Relaxed structures: I41md TaAs(001) on P21/c ZnAs2(100)

5 cells of TaAs(001) on 1 of ZnAs2(100), with [120] along [010]; the film is strained by +3.8% and −0.5% in the plane and −1.1% along its normal. The learned potential PET-MAD placed the film on the substrate, for up to three pairs of terminations. DFT then relaxed up to 6 Å on each side of the interface, with the rest of the substrate held and the rest of the film rigid, and the same atoms of each slab alone.

The interface (68 As, 20 Ta and 24 Zn atoms), relaxed in r2SCAN+rVV10:
112
Lattice="7.6511 0 0 0 7.9776 0 0 0 50.4" pbc="T T F"
As 4.222 0.972 7.021
As 7.254 4.96 7.022
Zn 6.577 0.993 7.568
Zn 4.898 4.982 7.571
As 3.851 2.945 8.445
As 7.62 6.935 8.445
As 7.585 3.022 8.5
As 3.891 7.013 8.503
Zn 1.919 2.98 9.911
Zn 1.904 6.97 9.908
As 5.689 3 10.061
As 5.787 6.988 10.066
As 1.873 0.986 11.245
As 1.952 4.976 11.245
Zn 5.753 1.008 11.412
Zn 5.724 4.994 11.413
As 0.058 0.979 12.846
As 3.74 1.01 12.805
As 0.085 4.999 12.805
As 3.768 4.968 12.846
As 0.574 2.997 14.135
As 3.251 6.986 14.135
Zn 3.054 2.981 14.166
Zn 0.772 6.97 14.166
As 4.4 2.976 16.201
Zn 6.88 2.992 16.17
Zn 4.597 6.981 16.17
As 7.077 6.965 16.201
As 3.911 0.975 17.531
As 7.593 1.005 17.491
As 3.883 4.994 17.491
As 7.566 4.963 17.531
Zn 1.908 0.994 18.953
Zn 1.917 4.983 18.953
As 5.774 0.993 19.081
As 5.702 4.982 19.081
As 1.877 2.989 20.298
As 1.949 6.978 20.298
Zn 5.743 2.989 20.427
Zn 5.734 6.977 20.427
As 3.74 3.008 21.849
As 0.085 6.996 21.849
As 0.058 2.977 21.889
As 3.768 6.966 21.889
Zn 0.772 0.99 23.21
As 3.251 1.006 23.179
As 0.574 4.995 23.179
Zn 3.054 4.979 23.21
Zn 4.597 1.001 25.214
As 7.077 0.985 25.245
As 4.4 4.974 25.245
Zn 6.88 4.99 25.214
As 7.593 3.003 26.534
As 3.883 6.992 26.534
As 3.911 2.972 26.575
As 7.566 6.961 26.575
Zn 1.897 2.805 27.996
Zn 1.861 7.091 28.004
As 5.724 7.072 28.119
As 5.768 2.976 28.169
As 1.565 4.923 29.138
Zn 4.885 1.033 29.338
Zn 5.865 5.054 29.379
As 2.429 0.967 29.47
As 3.514 5.398 30.436
Zn 2.323 7.513 31.513
Zn 1.205 4.71 31.575
As 7.362 7.767 31.662
As 5.014 0.986 31.824
As 0.678 2.312 31.754
As 6.424 5.45 31.793
As 3.912 3.495 31.935
Ta 6.741 1.46 33.744
Ta 0.589 6.321 33.732
Ta 2.109 3.049 33.767
Ta 5.205 4.682 33.884
Ta 3.684 7.877 33.869
As 1.4 0.686 34.722
As 4.436 2.264 34.742
As 7.487 3.893 34.708
As 2.891 5.5 34.658
As 5.952 7.082 34.736
Ta 2.892 1.493 36.688
Ta 5.957 3.105 36.68
Ta 1.365 4.696 36.66
Ta 4.415 6.294 36.671
Ta 7.485 7.894 36.684
As 5.19 0.703 37.614
As 0.599 2.307 37.608
As 3.656 3.9 37.602
As 6.722 5.497 37.606
As 2.124 7.081 37.607
Ta 1.364 0.707 39.525
Ta 4.424 2.303 39.525
Ta 7.485 3.898 39.525
Ta 2.894 5.494 39.525
Ta 5.954 7.089 39.525
As 6.721 1.505 40.496
As 2.131 3.1 40.496
As 5.191 4.696 40.496
As 0.6 6.291 40.496
As 3.661 7.887 40.496
Ta 5.193 0.709 42.498
Ta 0.602 2.305 42.498
Ta 3.663 3.9 42.498
Ta 6.723 5.496 42.498
Ta 2.132 7.091 42.498
As 2.894 1.505 43.433
As 5.954 3.1 43.433
As 1.363 4.696 43.433
As 4.424 6.291 43.433
As 7.484 7.887 43.433

The strained slab of I41md TaAs(001) alone (20 As and 20 Ta atoms), relaxed in r2SCAN+rVV10:
40
Lattice="7.6511 0 0 0 7.9776 0 0 0 23.04" pbc="T T F"
As 2.862 1.521 6.741
As 5.922 3.116 6.74
As 1.331 4.712 6.741
As 4.392 6.307 6.74
As 7.452 7.903 6.74
Ta 5.157 0.723 7.778
Ta 0.566 2.319 7.779
Ta 3.627 3.915 7.779
Ta 6.687 5.51 7.778
Ta 2.097 7.105 7.779
Ta 2.863 1.52 9.534
Ta 5.923 3.116 9.534
Ta 1.333 4.711 9.534
Ta 4.393 6.306 9.534
Ta 7.454 7.902 9.534
As 5.158 0.722 10.457
As 0.568 2.318 10.457
As 3.628 3.913 10.457
As 6.688 5.509 10.457
As 2.098 7.104 10.457
Ta 1.333 0.722 12.335
Ta 4.393 2.318 12.335
Ta 7.453 3.913 12.335
Ta 2.863 5.509 12.335
Ta 5.923 7.104 12.335
As 6.69 1.52 13.306
As 2.099 3.116 13.306
As 5.16 4.711 13.306
As 0.569 6.307 13.306
As 3.63 7.902 13.306
Ta 5.162 0.724 15.308
Ta 0.571 2.32 15.308
Ta 3.631 3.915 15.308
Ta 6.692 5.511 15.308
Ta 2.101 7.106 15.308
As 2.862 1.52 16.244
As 5.923 3.115 16.244
As 1.332 4.711 16.244
As 4.393 6.306 16.244
As 7.453 7.902 16.244
